Relaxed crystal structures

MgGa2Te4 (I-4), relaxed in HSE06:
{"group": "I-4", "cell": {"a": 6.222, "c": 11.827}, "sites": [["Mg", "2a", 0, 0, 0], ["Ga", "2b", 0, 0, 0.5], ["Ga", "2c", 0, 0.5, 0.25], ["Te", "8g", 0.2695, 0.2549, 0.1356]]}

TlGaTe2 (C2/c), relaxed in HSE06:
{"group": "C2/c", "cell": {"a": 11.81, "b": 11.811, "c": 16.729, "beta": 100.07}, "sites": [["Tl", "8f", 0.4296, 0.228, 0.1032], ["Tl", "8f", 0.249, 0.091, 0.6186], ["Ga", "8f", 0.0998, 0.3148, 0.1636], ["Ga", "8f", 0.1462, 0.0656, 0.3383], ["Te", "4e", 0, 0.9317, 0.25], ["Te", "4e", 0, 0.4583, 0.25], ["Te", "8f", 0.2134, 0.4285, 0.0661], ["Te", "8f", 0.2604, 0.19, 0.2502], ["Te", "8f", 0.0595, 0.2031, 0.4358]]}

GaAlTe2 (C2/c), relaxed in r2SCAN:
{"group": "C2/c", "cell": {"a": 11.694, "b": 11.866, "c": 15.613, "beta": 100.22}, "sites": [["Ga", "8f", 0.4132, 0.2494, 0.1056], ["Ga", "8f", 0.2773, 0.1203, 0.616], ["Al", "8f", 0.101, 0.3113, 0.1585], ["Al", "8f", 0.1468, 0.0624, 0.3445], ["Te", "4e", 0, 0.9296, 0.25], ["Te", "4e", 0, 0.4544, 0.25], ["Te", "8f", 0.2154, 0.4224, 0.0525], ["Te", "8f", 0.2633, 0.1912, 0.2553], ["Te", "8f", 0.0598, 0.2002, 0.4497]]}

TlGaTe2 (C2), relaxed in r2SCAN:
{"group": "C2", "cell": {"a": 11.768, "b": 11.8, "c": 16.262, "beta": 100.57}, "sites": [["Tl", "4c", 0.494, 0.163, 0.8582], ["Tl", "4c", 0.2301, 0.911, 0.8742], ["Tl", "4c", 0.5659, 0.786, 0.6436], ["Tl", "4c", 0.7931, 0.0354, 0.6257], ["Ga", "4c", 0.0937, 0.311, 0.9016], ["Ga", "4c", 0.853, 0.0657, 0.9144], ["Ga", "4c", 0.8937, 0.69, 0.5846], ["Ga", "4c", 0.1458, 0.9353, 0.5972], ["Te", "2a", 0, 0.9239, 0], ["Te", "2a", 0, 0.4446, 0], ["Te", "2b", 0, 0.0697, 0.5], ["Te", "2b", 0, 0.5489, 0.5], ["Te", "4c", 0.2552, 0.1809, 0.9833], ["Te", "4c", 0.7326, 0.804, 0.482], ["Te", "4c", 0.1847, 0.4596, 0.811], ["Te", "4c", 0.9238, 0.2038, 0.8058], ["Te", "4c", 0.7814, 0.583, 0.6901], ["Te", "4c", 0.0197, 0.8306, 0.6907]]}

TlGaTe2 (C2), relaxed in HSE06:
{"group": "C2", "cell": {"a": 11.761, "b": 11.851, "c": 16.363, "beta": 100.44}, "sites": [["Tl", "4c", 0.4944, 0.163, 0.8557], ["Tl", "4c", 0.2313, 0.913, 0.8743], ["Tl", "4c", 0.5654, 0.7897, 0.644], ["Tl", "4c", 0.794, 0.0407, 0.6257], ["Ga", "4c", 0.0954, 0.3142, 0.9033], ["Ga", "4c", 0.8537, 0.0693, 0.9152], ["Ga", "4c", 0.8937, 0.6965, 0.5836], ["Ga", "4c", 0.1461, 0.9408, 0.5963], ["Te", "2a", 0, 0.9283, 0], ["Te", "2a", 0, 0.4482, 0], ["Te", "2b", 0, 0.075, 0.5], ["Te", "2b", 0, 0.556, 0.5], ["Te", "4c", 0.2566, 0.1846, 0.9846], ["Te", "4c", 0.7323, 0.8099, 0.4825], ["Te", "4c", 0.1861, 0.4622, 0.8128], ["Te", "4c", 0.925, 0.2079, 0.8082], ["Te", "4c", 0.7804, 0.5895, 0.6878], ["Te", "4c", 0.0191, 0.8367, 0.689]]}

GaAlAs2 (Pna21), relaxed in r2SCAN:
{"group": "Pna2_1", "cell": {"a": 6.926, "b": 8.003, "c": 6.591}, "sites": [["Ga", "4a", 0.0832, 0.1251, 0], ["Al", "4a", 0.0838, 0.6248, -0.0007], ["As", "4a", 0.0828, 0.125, 0.3739], ["As", "4a", 0.0835, 0.6251, 0.3734]]}

GaAlAs2 (Pna21), relaxed in HSE06:
{"group": "Pna2_1", "cell": {"a": 6.939, "b": 8.019, "c": 6.599}, "sites": [["Ga", "4a", 0.0835, 0.1251, 0], ["Al", "4a", 0.0836, 0.6248, -0.0007], ["As", "4a", 0.083, 0.1252, 0.3743], ["As", "4a", 0.0831, 0.6249, 0.3732]]}

GaAlAs2 (Pmc21), relaxed in r2SCAN:
{"group": "Pmc2_1", "cell": {"a": 4.002, "b": 6.928, "c": 6.588}, "sites": [["Ga", "2a", 0, 0.3337, 0], ["Al", "2b", 0.5, 0.8327, -0.0006], ["As", "2a", 0, 0.3333, 0.3741], ["As", "2b", 0.5, 0.8336, 0.3734]]}

GaAlAs2 (P63mc), relaxed in HSE06:
{"group": "P6_3mc", "cell": {"a": 4.017, "c": 13.146}, "sites": [["Ga", "2a", 0, 0, 0], ["Al", "2b", "1/3", "2/3", 0.249], ["As", "2a", 0, 0, 0.1871], ["As", "2b", "1/3", "2/3", 0.437]]}
